Relaxed crystal structures

SrMgIn (Pnma), relaxed in r2SCAN:
{"group": "Pnma", "cell": {"a": 8.224, "b": 5.022, "c": 8.875}, "sites": [["Sr", "4c", 0.0053, 0.25, 0.6944], ["Mg", "4c", 0.1639, 0.25, 0.0721], ["In", "4c", 0.2918, 0.25, 0.3975]]}

MgHgIn (I4mm), relaxed in r2SCAN:
{"group": "I4mm", "cell": {"a": 3.97, "c": 8.803}, "sites": [["Mg", "2a", 0, 0, 0], ["Hg", "2a", 0, 0, 0.3317], ["In", "2a", 0, 0, 0.6691]]}

MgHgIn (P4mm), relaxed in r2SCAN:
{"group": "P4mm", "cell": {"a": 3.268, "c": 12.763}, "sites": [["Hg", "1a", 0, 0, 0], ["Mg", "1b", 0.5, 0.5, 0.1506], ["Hg", "1a", 0, 0, 0.3], ["Mg", "1b", 0.5, 0.5, 0.4476], ["In", "1a", 0, 0, 0.6193], ["In", "1b", 0.5, 0.5, 0.8152]]}

LiCdIn (P-6m2), relaxed in r2SCAN:
{"group": "P-6m2", "cell": {"a": 4.883, "c": 3.179}, "sites": [["Li", "1a", 0, 0, 0], ["Cd", "1d", "1/3", "2/3", 0.5], ["In", "1f", "2/3", "1/3", 0.5]]}

SrZnIn (P63/mmc), relaxed in r2SCAN:
{"group": "P6_3/mmc", "cell": {"a": 4.819, "c": 8.159}, "sites": [["Sr", "2a", 0, 0, 0], ["Zn", "2c", "1/3", "2/3", 0.25], ["In", "2d", "1/3", "2/3", 0.75]]}

MgCdIn (P4mm), relaxed in r2SCAN:
{"group": "P4mm", "cell": {"a": 3.206, "c": 13.259}, "sites": [["Cd", "1a", 0, 0, 0], ["Mg", "1b", 0.5, 0.5, 0.1567], ["Cd", "1a", 0, 0, 0.3115], ["Mg", "1b", 0.5, 0.5, 0.4648], ["In", "1a", 0, 0, 0.6319], ["In", "1b", 0.5, 0.5, 0.8231]]}

LiTlIn (P4mm), relaxed in r2SCAN:
{"group": "P4mm", "cell": {"a": 3.343, "c": 12.291}, "sites": [["Li", "1a", 0, 0, 0], ["In", "1b", 0.5, 0.5, 0.1402], ["Li", "1a", 0, 0, 0.2802], ["In", "1b", 0.5, 0.5, 0.4222], ["Tl", "1a", 0, 0, 0.6264], ["Tl", "1b", 0.5, 0.5, 0.8458]]}

MgHgIn (I4mm), relaxed in r2SCAN:
{"group": "I4mm", "cell": {"a": 3.247, "c": 12.869}, "sites": [["Mg", "2a", 0, 0, 0], ["Hg", "2a", 0, 0, 0.6481], ["In", "2a", 0, 0, 0.3282]]}

MgHgIn (P4mm), relaxed in r2SCAN:
{"group": "P4mm", "cell": {"a": 3.397, "c": 23.452}, "sites": [["Hg", "1a", 0, 0, 0], ["Mg", "1b", 0.5, 0.5, 0.0765], ["Hg", "1a", 0, 0, 0.1523], ["Mg", "1b", 0.5, 0.5, 0.2282], ["Hg", "1a", 0, 0, 0.3032], ["Mg", "1b", 0.5, 0.5, 0.3784], ["Hg", "1a", 0, 0, 0.4545], ["Mg", "1b", 0.5, 0.5, 0.5289], ["In", "1a", 0, 0, 0.6179], ["In", "1b", 0.5, 0.5, 0.7142], ["In", "1a", 0, 0, 0.8134], ["In", "1b", 0.5, 0.5, 0.9104]]}

MgHgIn (Pmma), relaxed in r2SCAN:
{"group": "Pmma", "cell": {"a": 4.76, "b": 3.323, "c": 17.485}, "sites": [["Mg", "2e", 0.25, 0, 0.0825], ["Hg", "2f", 0.25, 0.5, 0.9366], ["Mg", "2e", 0.25, 0, 0.7938], ["Hg", "2f", 0.25, 0.5, 0.2358], ["In", "2e", 0.25, 0, 0.4388], ["In", "2f", 0.25, 0.5, 0.6406]]}

MgHgIn (I4mm), relaxed in r2SCAN:
{"group": "I4mm", "cell": {"a": 3.367, "c": 35.871}, "sites": [["Hg", "2a", 0, 0, 0], ["Mg", "2a", 0, 0, 0.5506], ["Hg", "2a", 0, 0, 0.1009], ["Mg", "2a", 0, 0, 0.6511], ["Hg", "2a", 0, 0, 0.2013], ["Mg", "2a", 0, 0, 0.7505], ["In", "2a", 0, 0, 0.3089], ["In", "2a", 0, 0, 0.874], ["In", "2a", 0, 0, 0.4402]]}
